Relaxed structures: Pnma CuSbS2(001) on P4mm PbTiO3(100)

2 cells of CuSbS2(001) on 3 of PbTiO3(100), with [010] along [010]; the film is strained by +3.4% and +2.6% in the plane and −2.8% along its normal. The learned potential PET-MAD placed the film on the substrate, for up to three pairs of terminations. DFT then relaxed up to 6 Å on each side of the interface, with the rest of the substrate held and the rest of the film rigid, and the same atoms of each slab alone.

The strained slab of Pnma CuSbS2(001) alone (16 Cu, 32 S and 16 Sb atoms), relaxed in r2SCAN+rVV10:
64
Lattice="3.8953 0 0 0 12.3988 0 0 0 40.32" pbc="T T F"
S 1.94 3.837 7.085
S 1.94 10.037 7.085
S 3.888 0.803 7.838
S 3.888 7.003 7.836
Cu 1.941 5.952 7.856
Cu 1.941 12.152 7.855
Sb 3.888 3.124 8.601
Sb 3.888 9.323 8.601
Sb 1.937 5.974 10.567
Sb 1.937 12.174 10.567
S 1.94 2.158 11.044
S 1.94 8.358 11.044
Cu 3.889 2.914 12.024
Cu 3.889 9.113 12.024
S 3.885 5.221 12.122
S 3.885 11.42 12.122
S 3.887 2.124 14.18
S 3.887 8.323 14.18
Cu 3.889 6.013 14.274
Cu 3.889 12.212 14.274
S 1.94 5.221 15.272
S 1.94 11.421 15.272
Sb 1.943 2.795 15.776
Sb 1.943 8.994 15.776
Sb 3.892 0.009 17.544
Sb 3.892 6.208 17.544
S 3.885 3.782 18.044
S 3.885 9.982 18.044
Cu 1.936 2.985 19.038
Cu 1.936 9.184 19.038
S 1.942 0.679 19.137
S 1.942 6.878 19.137
S 1.94 3.778 21.189
S 1.94 9.977 21.189
Cu 1.937 6.087 21.292
Cu 1.937 12.286 21.292
S 3.887 0.681 22.284
S 3.887 6.88 22.284
Sb 3.885 3.108 22.784
Sb 3.885 9.307 22.784
Sb 1.935 5.89 24.543
Sb 1.935 12.09 24.543
S 1.941 2.116 25.048
S 1.941 8.316 25.048
Cu 3.889 2.914 26.04
Cu 3.889 9.113 26.04
S 3.885 5.221 26.138
S 3.885 11.42 26.138
S 3.887 2.124 28.196
S 3.887 8.323 28.196
Cu 3.889 6.013 28.29
Cu 3.889 12.212 28.29
S 1.94 5.264 29.237
S 1.94 11.463 29.237
Sb 1.938 2.887 29.733
Sb 1.938 9.087 29.733
Sb 3.892 0.06 31.714
Sb 3.892 6.26 31.714
Cu 1.945 2.885 32.454
S 3.891 3.946 32.49
Cu 1.945 9.084 32.454
S 3.891 10.145 32.49
S 1.942 0.768 33.224
S 1.942 6.968 33.224

The interface (16 Cu, 45 O, 15 Pb, 32 S, 16 Sb and 15 Ti atoms), relaxed in r2SCAN+rVV10:
139
Lattice="3.8953 0 0 0 12.3988 0 0 0 60.48" pbc="T T F"
O 1.945 2.581 7.269
Pb 0.01 3.959 7.28
O 1.945 6.714 7.269
Pb 0.01 8.092 7.28
O 1.945 10.847 7.269
Pb 0.01 12.225 7.28
O 1.941 0.439 9.129
Ti 1.952 2.214 9.116
O 3.893 2.578 9.148
O 1.941 4.572 9.129
Ti 1.952 6.347 9.116
O 3.893 6.712 9.148
O 1.941 8.704 9.129
Ti 1.952 10.479 9.116
O 3.893 10.844 9.148
O 1.944 2.558 11.12
Pb 0.008 4.118 11.144
O 1.944 6.691 11.12
Pb 0.008 8.251 11.144
O 1.944 10.824 11.12
Pb 0.008 12.384 11.144
O 1.948 0.443 13.054
Ti 1.948 2.231 13.054
O 0 2.542 13.054
O 1.948 4.576 13.054
Ti 1.948 6.364 13.054
O 0 6.676 13.054
O 1.948 8.709 13.054
Ti 1.948 10.496 13.054
O 0 10.808 13.054
Pb 0 0.016 15.002
O 1.948 2.542 15.002
Pb 0 4.149 15.002
O 1.948 6.676 15.002
Pb 0 8.282 15.002
O 1.948 10.808 15.002
O 1.948 0.443 16.95
Ti 1.948 2.231 16.95
O 0 2.542 16.95
O 1.948 4.576 16.95
Ti 1.948 6.364 16.95
O 0 6.676 16.95
O 1.948 8.709 16.95
Ti 1.948 10.496 16.95
O 0 10.808 16.95
Pb 0 0.016 18.897
O 1.948 2.542 18.897
Pb 0 4.149 18.897
O 1.948 6.676 18.897
Pb 0 8.282 18.897
O 1.948 10.808 18.897
O 1.946 0.443 20.794
Ti 1.959 2.205 20.776
O 3.893 2.551 20.803
Ti 1.958 10.444 20.843
O 3.895 10.794 20.821
O 1.943 4.647 20.885
Ti 1.966 6.446 20.865
O 3.888 6.676 20.89
O 1.946 8.68 20.86
Pb 0.059 0.049 22.745
O 1.926 2.502 22.698
Pb 0.032 4.215 22.717
O 1.93 10.824 22.778
O 1.933 6.655 22.945
Pb 0.032 8.389 23.25
Ti 2.029 2.225 24.515
O 1.925 0.438 24.638
O 1.932 4.423 24.581
O 3.867 2.462 24.703
Ti 1.949 6.151 24.729
Ti 2.055 10.819 24.716
O 3.872 10.865 24.675
O 3.882 6.573 24.94
O 1.928 8.93 24.866
Sb 1.867 8.472 27.121
Sb 1.865 2.72 27.357
S 1.892 10.942 27.369
S 1.876 5.062 27.736
Cu 3.838 11.728 28.392
S 3.825 1.683 28.689
Cu 3.825 5.785 28.693
S 3.81 8.041 28.787
S 3.827 11.159 30.689
Cu 3.825 2.565 30.814
S 3.824 4.869 30.772
Cu 3.826 8.878 30.9
S 1.878 1.821 31.837
S 1.878 8.02 31.837
Sb 1.876 5.593 32.337
Sb 1.876 11.792 32.337
Sb 3.821 2.811 34.097
Sb 3.821 9.01 34.097
S 3.828 0.385 34.601
S 3.828 6.585 34.601
Cu 1.88 5.787 35.593
Cu 1.88 11.987 35.593
S 1.875 3.48 35.692
S 1.875 9.68 35.692
S 1.878 0.378 37.75
S 1.878 6.577 37.75
Cu 1.88 2.688 37.843
Cu 1.88 8.887 37.843
S 3.826 3.48 38.841
S 3.826 9.679 38.841
Sb 3.829 5.906 39.346
Sb 3.829 12.105 39.346
Sb 1.883 2.493 41.113
Sb 1.883 8.693 41.113
S 1.875 4.919 41.614
S 1.875 11.118 41.614
Cu 3.822 5.716 42.607
Cu 3.822 11.915 42.607
S 3.828 1.823 42.707
S 3.828 8.022 42.707
S 3.826 4.923 44.758
S 3.826 11.123 44.758
Cu 3.823 2.614 44.862
Cu 3.823 8.813 44.862
S 1.878 1.821 45.853
S 1.878 8.02 45.853
Sb 1.876 5.593 46.353
Sb 1.876 11.792 46.353
Sb 3.821 2.811 48.113
Sb 3.821 9.01 48.113
S 3.828 0.385 48.617
S 3.828 6.585 48.617
Cu 1.879 5.796 49.585
Cu 1.879 11.996 49.585
S 1.871 3.485 49.691
S 1.871 9.685 49.691
S 1.877 0.408 51.734
S 1.877 6.607 51.734
Cu 1.89 2.698 51.841
Cu 1.89 8.897 51.841
S 3.833 3.457 52.81
S 3.833 9.656 52.81
Sb 3.826 5.782 53.236
Sb 3.826 11.981 53.236

The strained slab of Pnma CuSbS2(001) alone (16 Cu, 32 S and 16 Sb atoms), relaxed in r2SCAN+rVV10:
64
Lattice="3.8953 0 0 0 12.3988 0 0 0 40.32" pbc="T T F"
Sb 1.879 2.615 7.134
Sb 1.879 8.815 7.135
S 1.878 4.939 7.58
S 1.878 11.138 7.58
Cu 3.826 5.692 8.524
Cu 3.826 11.891 8.524
S 3.827 1.775 8.623
S 3.826 7.974 8.623
S 3.824 4.911 10.675
S 3.824 11.111 10.674
Cu 3.824 2.606 10.763
Cu 3.824 8.806 10.763
S 1.877 1.813 11.768
S 1.877 8.012 11.768
Sb 1.875 5.585 12.267
Sb 1.875 11.784 12.267
Sb 3.82 2.803 14.027
Sb 3.82 9.002 14.027
S 3.826 0.377 14.531
S 3.826 6.577 14.531
Cu 1.879 5.779 15.523
Cu 1.879 11.979 15.523
S 1.874 3.473 15.622
S 1.874 9.672 15.622
S 1.877 0.37 17.68
S 1.877 6.569 17.68
Cu 1.879 2.68 17.773
Cu 1.879 8.88 17.773
S 3.825 3.472 18.771
S 3.825 9.671 18.771
Sb 3.828 5.898 19.276
Sb 3.828 12.098 19.276
Sb 1.882 2.485 21.043
Sb 1.882 8.685 21.043
S 1.874 4.911 21.544
S 1.874 11.11 21.544
Cu 3.821 5.708 22.537
Cu 3.821 11.908 22.537
S 3.827 1.815 22.637
S 3.827 8.014 22.637
S 3.825 4.915 24.689
S 3.825 11.115 24.689
Cu 3.822 2.606 24.792
Cu 3.822 8.806 24.792
S 1.877 1.813 25.784
S 1.877 8.012 25.784
Sb 1.875 5.585 26.283
Sb 1.875 11.784 26.283
Sb 3.82 2.803 28.043
Sb 3.82 9.002 28.043
S 3.826 0.377 28.547
S 3.826 6.577 28.547
Cu 1.878 5.788 29.516
Cu 1.878 11.988 29.516
S 1.87 3.477 29.621
S 1.87 9.677 29.621
S 1.875 0.4 31.664
S 1.875 6.599 31.664
Cu 1.889 2.69 31.772
Cu 1.889 8.889 31.772
S 3.832 3.449 32.74
S 3.832 9.648 32.74
Sb 3.825 5.774 33.166
Sb 3.825 11.973 33.166

The interface (16 Cu, 45 O, 15 Pb, 32 S, 16 Sb and 15 Ti atoms), relaxed in r2SCAN+rVV10:
139
Lattice="3.8953 0 0 0 12.3988 0 0 0 60.48" pbc="T T F"
O 0.003 2.51 6.993
O 0.003 6.643 6.993
O 0.003 10.776 6.993
O 1.948 0.468 7.103
O 1.948 4.601 7.103
O 1.948 8.734 7.103
Ti 1.946 2.236 7.182
Ti 1.946 6.369 7.182
Ti 1.946 10.502 7.182
Pb 0 0.076 8.846
Pb 0 4.209 8.846
Pb 0 8.342 8.846
O 1.948 2.512 8.991
O 1.948 6.645 8.991
O 1.948 10.778 8.991
O 1.946 0.462 10.957
Ti 1.941 2.227 10.977
O 0.001 2.549 10.954
O 1.946 4.594 10.957
Ti 1.941 6.36 10.977
O 0.001 6.682 10.954
O 1.946 8.727 10.957
Ti 1.941 10.492 10.977
O 0.001 10.815 10.954
Pb 0 0.016 12.89
O 1.948 2.542 12.89
Pb 0 4.149 12.89
O 1.948 6.676 12.89
Pb 0 8.282 12.89
O 1.948 10.808 12.89
O 1.948 0.443 14.838
Ti 1.948 2.231 14.838
O 0 2.542 14.838
O 1.948 4.576 14.838
Ti 1.948 6.364 14.838
O 0 6.676 14.838
O 1.948 8.709 14.838
Ti 1.948 10.496 14.838
O 0 10.808 14.838
Pb 0 0.016 16.786
O 1.948 2.542 16.786
Pb 0 4.149 16.786
O 1.948 6.676 16.786
Pb 0 8.282 16.786
O 1.948 10.808 16.786
O 1.948 0.443 18.733
Ti 1.948 2.231 18.733
O 0 2.542 18.733
O 1.948 4.576 18.733
Ti 1.948 6.364 18.733
O 0 6.676 18.733
O 1.948 8.709 18.733
Ti 1.948 10.496 18.733
O 0 10.808 18.733
Pb 0.003 4.149 20.635
Pb 0.001 12.376 20.63
O 1.949 2.578 20.662
O 1.946 6.671 20.678
Pb 3.894 8.248 20.658
O 1.949 10.806 20.658
O 1.951 0.442 22.601
Ti 1.953 2.225 22.638
O 0.003 2.574 22.626
O 0.002 10.809 22.591
O 1.942 4.562 22.691
Ti 1.945 6.349 22.7
O 3.892 6.7 22.659
O 1.949 8.682 22.678
Ti 1.949 10.465 22.664
Pb 0.004 12.304 24.399
O 1.952 2.533 24.509
Pb 0.017 3.921 24.517
Pb 3.888 8.115 24.531
O 1.952 10.877 24.494
O 1.941 6.707 24.552
S 3.83 6.259 27.374
S 3.822 0.087 27.57
S 1.879 9.287 27.996
Cu 3.823 4.145 28.129
S 1.876 3.11 28.203
Cu 3.827 10.322 28.195
Sb 1.882 7.011 28.864
Sb 1.873 0.818 29.062
Sb 3.826 4.191 30.88
Sb 3.826 10.331 30.892
S 3.828 1.807 31.392
S 3.83 7.959 31.37
Cu 1.883 1.011 32.351
S 1.878 4.904 32.45
Cu 1.883 7.211 32.351
S 1.878 11.103 32.45
S 1.881 1.801 34.508
S 1.881 8 34.508
Cu 1.883 4.111 34.601
Cu 1.883 10.311 34.601
S 3.829 4.903 35.599
S 3.829 11.103 35.599
Sb 3.832 1.13 36.104
Sb 3.832 7.33 36.104
Sb 1.886 3.917 37.871
Sb 1.886 10.116 37.871
S 1.878 0.143 38.372
S 1.878 6.342 38.372
Cu 3.825 0.94 39.365
Cu 3.825 7.14 39.365
S 3.831 3.246 39.465
S 3.831 9.446 39.465
S 3.829 0.147 41.517
S 3.829 6.347 41.517
Cu 3.826 4.037 41.62
Cu 3.826 10.237 41.62
S 1.881 3.244 42.611
S 1.881 9.444 42.611
Sb 1.878 0.817 43.111
Sb 1.878 7.016 43.111
Sb 3.823 4.234 44.871
Sb 3.823 10.434 44.871
S 3.83 1.809 45.375
S 3.83 8.008 45.375
Cu 1.883 1.011 46.367
Cu 1.883 7.211 46.367
S 1.878 4.904 46.466
S 1.878 11.103 46.466
S 1.881 1.801 48.524
S 1.881 8 48.524
Cu 1.883 4.111 48.617
Cu 1.883 10.311 48.617
S 3.829 4.861 49.564
S 3.829 11.06 49.564
Sb 3.827 1.038 50.061
Sb 3.827 7.237 50.061
Sb 1.886 3.865 52.042
Sb 1.886 10.064 52.042
Cu 3.834 1.04 52.781
S 1.885 6.179 52.817
Cu 3.834 7.24 52.781
S 1.885 12.378 52.817
S 3.831 3.157 53.551
S 3.831 9.356 53.551
